Relaxed structures from a DFT study of an adlayer of cod on Cu(111)

They can include metastable forms and reference structures, such as a clean host or a free molecule. Learned potentials proposed many of the starting structures, and made any amorphous part.

A slab (C40Cu100H60), relaxed in rev-vdW-DF2 with the first 50 atoms held:
200
Lattice="12.7551 0 0 -6.3776 11.0463 0 0 0 25" pbc="T T F"
Cu 1.275 0.736 6
Cu 3.826 0.736 6
Cu 6.378 0.736 6
Cu 8.929 0.736 6
Cu 11.48 0.736 6
Cu 0 2.946 6
Cu 2.551 2.946 6
Cu 5.102 2.946 6
Cu 7.653 2.946 6
Cu 10.204 2.946 6
Cu -1.276 5.155 6
Cu 1.275 5.155 6
Cu 3.826 5.155 6
Cu 6.378 5.155 6
Cu 8.929 5.155 6
Cu -2.551 7.364 6
Cu 0 7.364 6
Cu 2.551 7.364 6
Cu 5.102 7.364 6
Cu 7.653 7.364 6
Cu -3.827 9.573 6
Cu -1.276 9.573 6
Cu 1.275 9.573 6
Cu 3.826 9.573 6
Cu 6.378 9.573 6
Cu 0 0 8.083
Cu 2.551 0 8.083
Cu 5.102 0 8.083
Cu 7.653 0 8.083
Cu 10.204 0 8.083
Cu -1.276 2.209 8.083
Cu 1.276 2.209 8.083
Cu 3.826 2.209 8.083
Cu 6.378 2.209 8.083
Cu 8.929 2.209 8.083
Cu -2.551 4.418 8.083
Cu 0 4.418 8.083
Cu 2.551 4.418 8.083
Cu 5.102 4.418 8.083
Cu 7.653 4.418 8.083
Cu -3.827 6.628 8.083
Cu -1.276 6.628 8.083
Cu 1.275 6.628 8.083
Cu 3.826 6.628 8.083
Cu 6.378 6.628 8.083
Cu -5.102 8.837 8.083
Cu -2.551 8.837 8.083
Cu 0 8.837 8.083
Cu 2.551 8.837 8.083
Cu 5.102 8.837 8.083
Cu -0.007 1.474 10.134
Cu 2.547 1.476 10.132
Cu 1.259 3.688 10.143
Cu 3.814 3.686 10.125
Cu 6.368 3.692 10.123
Cu -2.562 5.899 10.135
Cu -0.003 5.893 10.136
Cu 2.541 5.895 10.139
Cu 7.644 5.895 10.13
Cu -1.284 8.102 10.128
Cu 1.261 8.109 10.127
Cu 2.544 10.306 10.128
Cu 5.083 10.321 10.123
Cu 5.12 1.457 10.177
Cu 7.615 1.466 10.179
Cu 10.18 1.504 10.177
Cu -1.307 3.675 10.183
Cu 8.947 3.674 10.17
Cu 5.092 5.926 10.184
Cu -3.835 8.137 10.177
Cu 3.842 8.086 10.188
Cu 6.348 8.089 10.174
Cu -5.093 10.298 10.184
Cu -2.585 10.303 10.18
Cu -0.012 10.339 10.176
Cu 6.306 9.58 12.146
Cu 8.876 0.704 12.168
Cu 1.272 0.761 12.184
Cu 3.813 0.758 12.175
Cu 11.46 0.753 12.164
Cu -0.005 2.953 12.199
Cu 2.53 2.961 12.19
Cu 5.083 2.979 12.152
Cu 7.621 2.972 12.157
Cu -1.273 5.202 12.174
Cu 1.253 5.158 12.219
Cu 3.796 5.155 12.174
Cu 6.363 5.165 12.186
Cu 8.915 5.18 12.178
Cu -2.563 7.377 12.195
Cu -0.02 7.375 12.207
Cu 2.5 7.364 12.166
Cu 7.645 7.362 12.164
Cu -1.292 9.545 12.159
Cu 1.263 9.556 12.189
Cu 3.804 9.578 12.191
Cu 10.184 2.97 12.441
Cu 6.351 0.73 12.52
Cu -3.861 9.588 12.498
Cu 5.085 7.359 12.552
C 5.476 0.83 14.493
C 10.615 2.584 14.519
H 8.521 2.942 14.528
C 9.504 3.429 14.45
C -3.958 8.916 14.546
C -4.195 10.294 14.54
H 6.399 10.428 14.476
C 6.833 0.547 14.649
H 9.708 0.616 14.574
H 4.076 5.901 14.597
C 5.037 6.431 14.57
H 7.901 8.279 14.566
H -1.553 10.999 14.579
H 3.905 2.313 14.653
H -1.175 3.07 14.705
H 8.788 5.459 14.742
H 1.984 6.174 14.699
C 4.983 7.82 14.666
H 2.865 8.306 14.729
H 7.481 1.409 14.836
H 0.494 9.425 14.849
H -3.34 10.931 14.778
H 0.832 0.883 14.939
H 5.548 2.949 14.867
H 6.355 4.708 14.856
H 5.94 8.306 14.879
H -2.229 5.235 14.997
H -2.566 7.322 15.026
H 11.388 0.663 15.113
C 10.445 1.219 15.135
C 4.896 2.086 15.082
C 9.545 4.763 15.136
C -5.506 10.833 15.053
H 7.079 6.287 15.222
H -0.349 6.533 15.162
H 3.057 4.084 15.279
C 6.146 5.704 15.278
C 3.792 8.496 15.296
H -1.912 8.949 15.261
H 3.945 9.586 15.302
C 1.479 5.468 15.369
C -2.825 8.34 15.35
C 0.849 10.33 15.376
H 1.94 10.251 15.453
C 2.07 4.311 15.691
C 0.148 5.878 15.9
H -0.493 4.994 16.035
H 1.819 2.294 16.338
H 0.347 3.264 16.416
H 8.872 1.68 16.534
H 6.79 9.335 16.536
C -5.67 10.395 16.54
C 9.936 1.408 16.592
C 4.745 1.886 16.617
C 1.434 3.296 16.591
H 8.338 3.892 16.71
C 9.267 4.489 16.651
H 3.18 6.937 16.669
C 3.616 7.946 16.746
H -0.879 10.194 16.669
H 4.099 1.005 16.769
H 4.667 5.178 16.784
C 5.698 5.574 16.771
H -4.312 7.805 16.832
C -3.327 8.307 16.831
C 0.199 10.376 16.795
H 4.193 2.752 17.009
H 6.249 10.957 16.992
H 9.99 0.441 17.125
H 9.057 5.449 17.149
H 0.824 7.554 17.062
C 0.235 6.634 17.227
H 6.335 4.821 17.262
H 2.881 8.575 17.277
C 6.015 1.731 17.411
C 10.67 2.47 17.365
C 10.383 3.784 17.382
H -2.652 7.669 17.423
H 0.596 9.548 17.405
C -4.431 10.55 17.378
C 6.78 0.632 17.519
C 5.775 6.865 17.545
H -0.775 7.004 17.484
C 4.891 7.877 17.541
C -3.434 9.656 17.495
H 2.051 0.446 17.929
H -1.218 2.137 17.949
H 6.328 2.612 17.983
H -1.717 4.425 17.983
C 1.687 3.514 18.09
H -2.59 9.934 18.137
H 7.658 0.692 18.171
H 6.671 6.988 18.165
H 5.127 8.751 18.158
H 2.763 3.354 18.297
C 0.785 5.983 18.465
H 1.187 2.693 18.642
C 1.326 4.797 18.791
H 0.718 6.676 19.315
H 1.603 4.724 19.851

A slab (C40Cu100H60), relaxed in rev-vdW-DF2 with the first 50 atoms held:
200
Lattice="12.7551 0 0 -6.3776 11.0463 0 0 0 25" pbc="T T F"
Cu 1.275 0.736 6
Cu 3.826 0.736 6
Cu 6.378 0.736 6
Cu 8.929 0.736 6
Cu 11.48 0.736 6
Cu 0 2.946 6
Cu 2.551 2.946 6
Cu 5.102 2.946 6
Cu 7.653 2.946 6
Cu 10.204 2.946 6
Cu -1.276 5.155 6
Cu 1.275 5.155 6
Cu 3.826 5.155 6
Cu 6.378 5.155 6
Cu 8.929 5.155 6
Cu -2.551 7.364 6
Cu 0 7.364 6
Cu 2.551 7.364 6
Cu 5.102 7.364 6
Cu 7.653 7.364 6
Cu -3.827 9.573 6
Cu -1.276 9.573 6
Cu 1.275 9.573 6
Cu 3.826 9.573 6
Cu 6.378 9.573 6
Cu 0 0 8.083
Cu 2.551 0 8.083
Cu 5.102 0 8.083
Cu 7.653 0 8.083
Cu 10.204 0 8.083
Cu -1.276 2.209 8.083
Cu 1.276 2.209 8.083
Cu 3.826 2.209 8.083
Cu 6.378 2.209 8.083
Cu 8.929 2.209 8.083
Cu -2.551 4.418 8.083
Cu 0 4.418 8.083
Cu 2.551 4.418 8.083
Cu 5.102 4.418 8.083
Cu 7.653 4.418 8.083
Cu -3.827 6.628 8.083
Cu -1.276 6.628 8.083
Cu 1.275 6.628 8.083
Cu 3.826 6.628 8.083
Cu 6.378 6.628 8.083
Cu -5.102 8.837 8.083
Cu -2.551 8.837 8.083
Cu 0 8.837 8.083
Cu 2.551 8.837 8.083
Cu 5.102 8.837 8.083
Cu -0.011 1.475 10.139
Cu 2.538 1.483 10.124
Cu 10.193 1.486 10.144
Cu -1.287 3.689 10.149
Cu 1.262 3.693 10.142
Cu 3.822 3.686 10.136
Cu 6.37 3.69 10.136
Cu 8.926 3.685 10.147
Cu -2.561 5.902 10.136
Cu -0.005 5.901 10.144
Cu 2.544 5.898 10.14
Cu 7.646 5.898 10.135
Cu -1.281 8.109 10.137
Cu 1.262 8.117 10.131
Cu 2.543 10.314 10.138
Cu 5.091 10.318 10.128
Cu 5.114 1.466 10.175
Cu 7.621 1.47 10.184
Cu 5.094 5.925 10.188
Cu -3.829 8.139 10.176
Cu 3.843 8.092 10.191
Cu 6.353 8.092 10.179
Cu -5.086 10.298 10.184
Cu -2.575 10.304 10.174
Cu -0.009 10.353 10.174
Cu 3.762 0.761 12.147
Cu 8.939 0.748 12.188
Cu 1.25 0.765 12.183
Cu 11.463 0.753 12.201
Cu -0.011 2.96 12.197
Cu 2.523 2.969 12.195
Cu 5.089 2.976 12.178
Cu 7.652 2.979 12.189
Cu 10.194 2.956 12.233
Cu -1.286 5.173 12.194
Cu 1.252 5.165 12.218
Cu 3.792 5.159 12.186
Cu 6.374 5.17 12.19
Cu 8.925 5.167 12.197
Cu -2.55 7.368 12.191
Cu -0.016 7.373 12.214
Cu 2.495 7.372 12.171
Cu 7.669 7.366 12.167
Cu -1.264 9.574 12.168
Cu 1.264 9.589 12.186
Cu 3.81 9.594 12.192
Cu 6.325 9.593 12.161
Cu 6.338 0.763 12.46
Cu 5.099 7.368 12.494
Cu -3.837 9.588 12.479
C 6.284 0.267 14.538
C 6.154 1.659 14.48
C 5.088 6.552 14.535
C -3.846 8.904 14.524
C -3.875 10.302 14.534
H 3.992 1.939 14.632
H 7.082 2.231 14.605
H 4.125 6.02 14.594
C 5.01 7.945 14.574
H 2.873 8.308 14.639
H -4.819 8.404 14.627
H -5.989 10.864 14.622
H -1.434 4.477 14.726
H -2.909 10.789 14.694
H -1.028 10.754 14.674
H 5.952 8.472 14.767
H 4.935 3.396 14.941
H 6.375 4.819 14.892
H 1.452 5.978 14.896
H -2.664 7.114 14.88
H 8.394 0.127 14.979
H 8.912 4.658 15.006
H -1.755 8.63 15.04
H 1.165 9.614 14.979
H 1.52 1.078 15.142
C 4.927 2.305 15.09
H 3.869 9.702 15.094
H -0.278 2.42 15.195
C -1.966 3.672 15.247
H 7.157 6.386 15.156
C -2.737 8.161 15.223
C 3.793 8.606 15.172
C 1.069 10.679 15.247
C -5.04 11.036 15.162
C 6.203 5.844 15.259
C -1.32 2.53 15.516
H 2.665 3.995 15.562
H 8.779 3.039 15.702
C 9.394 3.954 15.709
C 1.182 5.464 15.829
H 11.226 0.445 15.947
H -0.646 6.54 15.943
H 9.725 1.365 16.058
C 1.853 4.366 16.198
C 10.803 1.408 16.278
C 4.921 1.937 16.604
C 0.049 6.028 16.63
H 3.26 7.115 16.644
H 7.165 9.486 16.561
C -5.191 10.511 16.619
H 4.593 0.889 16.676
C 3.674 8.135 16.653
C -3.081 8.18 16.745
H 4.717 5.433 16.792
C 5.756 5.807 16.758
C 0.794 10.798 16.78
H -4.097 7.764 16.857
H -0.194 10.343 16.971
H 0.436 0.07 17.147
H 4.166 2.549 17.12
C 9.36 4.578 17.108
H -0.518 5.213 17.107
H -2.841 5.532 17.07
H 0.895 7.925 17.195
H 2.943 8.77 17.175
C 7.222 1.15 17.337
C 6.259 2.084 17.274
H 8.322 4.882 17.332
H 6.371 5.067 17.292
H -2.401 7.486 17.262
H 1.531 10.179 17.315
H 1.82 2.563 17.352
C 4.972 8.142 17.41
C -2.992 9.523 17.419
C -3.901 10.512 17.388
C 1.555 3.628 17.47
C 5.862 7.137 17.455
H 6.476 3.054 17.734
H 0.475 3.658 17.688
C 0.47 7.038 17.701
H 8.149 1.432 17.845
C 10.995 1.505 17.798
H 2.707 0.382 17.943
H -0.679 1.442 18.026
H 6.777 7.297 18.036
H 5.217 9.061 17.954
H -2.082 9.699 18.003
H -0.444 7.422 18.195
H 10.567 0.593 18.261
C 9.867 3.847 18.321
H 3.411 4.054 18.498
C 10.484 2.683 18.585
C 2.324 4.168 18.683
C 1.425 6.663 18.801
H 9.685 4.452 19.22
C 2.126 5.579 19.172
H 2.125 3.499 19.543
H 1.585 7.526 19.463
H 10.695 2.536 19.652
H 2.737 5.747 20.068

A slab (C40Cu100H60), relaxed in rev-vdW-DF2 with the first 50 atoms held:
200
Lattice="12.7551 0 0 -6.3776 11.0463 0 0 0 25" pbc="T T F"
Cu 1.275 0.736 6
Cu 3.826 0.736 6
Cu 6.378 0.736 6
Cu 8.929 0.736 6
Cu 11.48 0.736 6
Cu 0 2.946 6
Cu 2.551 2.946 6
Cu 5.102 2.946 6
Cu 7.653 2.946 6
Cu 10.204 2.946 6
Cu -1.276 5.155 6
Cu 1.275 5.155 6
Cu 3.826 5.155 6
Cu 6.378 5.155 6
Cu 8.929 5.155 6
Cu -2.551 7.364 6
Cu 0 7.364 6
Cu 2.551 7.364 6
Cu 5.102 7.364 6
Cu 7.653 7.364 6
Cu -3.827 9.573 6
Cu -1.276 9.573 6
Cu 1.275 9.573 6
Cu 3.826 9.573 6
Cu 6.378 9.573 6
Cu 0 0 8.083
Cu 2.551 0 8.083
Cu 5.102 0 8.083
Cu 7.653 0 8.083
Cu 10.204 0 8.083
Cu -1.276 2.209 8.083
Cu 1.276 2.209 8.083
Cu 3.826 2.209 8.083
Cu 6.378 2.209 8.083
Cu 8.929 2.209 8.083
Cu -2.551 4.418 8.083
Cu 0 4.418 8.083
Cu 2.551 4.418 8.083
Cu 5.102 4.418 8.083
Cu 7.653 4.418 8.083
Cu -3.827 6.628 8.083
Cu -1.276 6.628 8.083
Cu 1.275 6.628 8.083
Cu 3.826 6.628 8.083
Cu 6.378 6.628 8.083
Cu -5.102 8.837 8.083
Cu -2.551 8.837 8.083
Cu 0 8.837 8.083
Cu 2.551 8.837 8.083
Cu 5.102 8.837 8.083
Cu 5.093 1.472 10.126
Cu 7.639 1.478 10.123
Cu -1.29 3.686 10.122
Cu 8.919 3.681 10.126
Cu -0.01 5.891 10.125
Cu 2.537 5.896 10.122
Cu 3.816 8.101 10.124
Cu 6.364 8.106 10.122
Cu -5.112 10.309 10.125
Cu -2.564 10.315 10.123
Cu -0.029 1.464 10.173
Cu 2.543 1.51 10.172
Cu 10.219 1.456 10.184
Cu 1.29 3.665 10.183
Cu 3.798 3.673 10.173
Cu 6.369 3.719 10.173
Cu -2.561 5.928 10.172
Cu 5.117 5.875 10.182
Cu 7.624 5.882 10.173
Cu -3.812 8.084 10.183
Cu -1.305 8.092 10.173
Cu 1.266 8.138 10.171
Cu 0.014 10.293 10.184
Cu 2.521 10.302 10.173
Cu 5.093 10.347 10.172
Cu 1.285 0.734 12.155
Cu 3.811 0.745 12.177
Cu 6.349 0.745 12.175
Cu 8.875 0.748 12.162
Cu 5.113 2.943 12.156
Cu -0.053 2.958 12.161
Cu 7.638 2.953 12.178
Cu 10.176 2.955 12.176
Cu -1.291 5.162 12.175
Cu 1.246 5.165 12.172
Cu 3.773 5.167 12.16
Cu 8.938 5.151 12.155
Cu 0.009 7.362 12.153
Cu 2.535 7.372 12.174
Cu 5.072 7.375 12.169
Cu 7.599 7.376 12.161
Cu -3.855 9.583 12.172
Cu -1.329 9.585 12.162
Cu 3.836 9.572 12.153
Cu 6.361 9.583 12.176
Cu 11.445 0.733 12.507
Cu 2.515 2.942 12.502
Cu 6.341 5.151 12.501
Cu -2.587 7.36 12.502
Cu 1.242 9.569 12.506
C 11.583 1.612 14.486
H -0.186 2.096 14.497
C 2.667 3.836 14.474
H 3.663 4.298 14.482
C 6.512 6.048 14.469
H 7.521 6.48 14.481
C -2.416 8.223 14.481
H -1.408 8.661 14.495
C 1.398 10.428 14.488
H 2.395 10.89 14.503
C 11.596 0.221 14.612
H 4.746 1.954 14.646
C 2.647 2.445 14.61
C 6.449 4.659 14.612
H -0.381 6.308 14.644
C -2.467 6.833 14.609
H 3.482 8.571 14.644
C 1.381 9.037 14.612
H -5.425 10.83 14.643
H 8.529 4.104 14.663
H 1.542 5.667 14.727
H 5.432 7.91 14.704
H -3.498 10.079 14.741
H 6.654 1.212 14.754
H 10.426 3.42 14.751
H 1.679 2.004 14.863
H 5.466 4.25 14.863
H -3.443 6.41 14.86
H 0.416 8.588 14.862
H 4.262 10.799 14.863
H 4.507 6.462 15.139
C 6.749 0.211 15.201
C 3.834 1.76 15.232
H 9.557 1.931 15.161
C 10.542 2.422 15.2
C 7.609 3.94 15.245
H 0.653 4.194 15.158
C 1.645 4.672 15.186
H -1.452 5.032 15.228
C -1.296 6.119 15.225
C 5.509 6.915 15.169
H 2.446 7.263 15.222
C 2.572 8.354 15.224
H -4.424 8.625 15.152
C -3.422 9.078 15.192
H 6.313 9.515 15.237
C 6.423 10.608 15.227
H -0.622 10.786 15.159
H 3.694 0.671 15.252
H 7.435 2.856 15.269
H 0.7 1.111 16.584
H 4.53 3.305 16.573
H 3.209 5.105 16.623
H 8.348 5.468 16.583
C 6.004 7.053 16.644
H 7.076 7.314 16.613
H -0.563 7.627 16.59
H -1.86 9.467 16.64
H 3.263 9.873 16.598
C 0.236 0.117 16.672
C 7.238 0.334 16.68
H 8.301 0.632 16.654
C 4.041 2.324 16.671
C 11.031 2.558 16.677
H -0.668 2.88 16.65
C 7.825 4.505 16.683
C 2.145 4.813 16.659
C -1.083 6.659 16.673
C 2.769 8.893 16.676
C -2.929 9.195 16.669
H 1.611 5.646 17.143
H 5.492 7.906 17.118
H 6.697 1.157 17.172
H 4.741 1.669 17.214
H 10.472 3.37 17.168
H 8.498 3.828 17.233
H -0.407 5.977 17.212
H 3.463 8.226 17.212
H -3.449 10.034 17.157
H -5.426 10.522 17.21
C 11.726 0.238 17.476
C 10.892 1.292 17.481
C 2.781 2.484 17.477
C 1.973 3.558 17.474
C 6.567 4.713 17.482
C 5.793 5.811 17.468
C -2.341 6.847 17.476
C -3.125 7.939 17.477
C 1.504 9.044 17.476
C 0.694 10.116 17.481
H 9.997 1.223 18.11
H 2.493 1.636 18.108
H 1.077 3.516 18.102
H 6.251 3.881 18.122
H 4.896 5.803 18.097
H -2.648 6.007 18.108
H -4.019 7.914 18.11
H 1.216 8.192 18.103
H -0.201 10.067 18.112
H 5.08 10.425 18.101
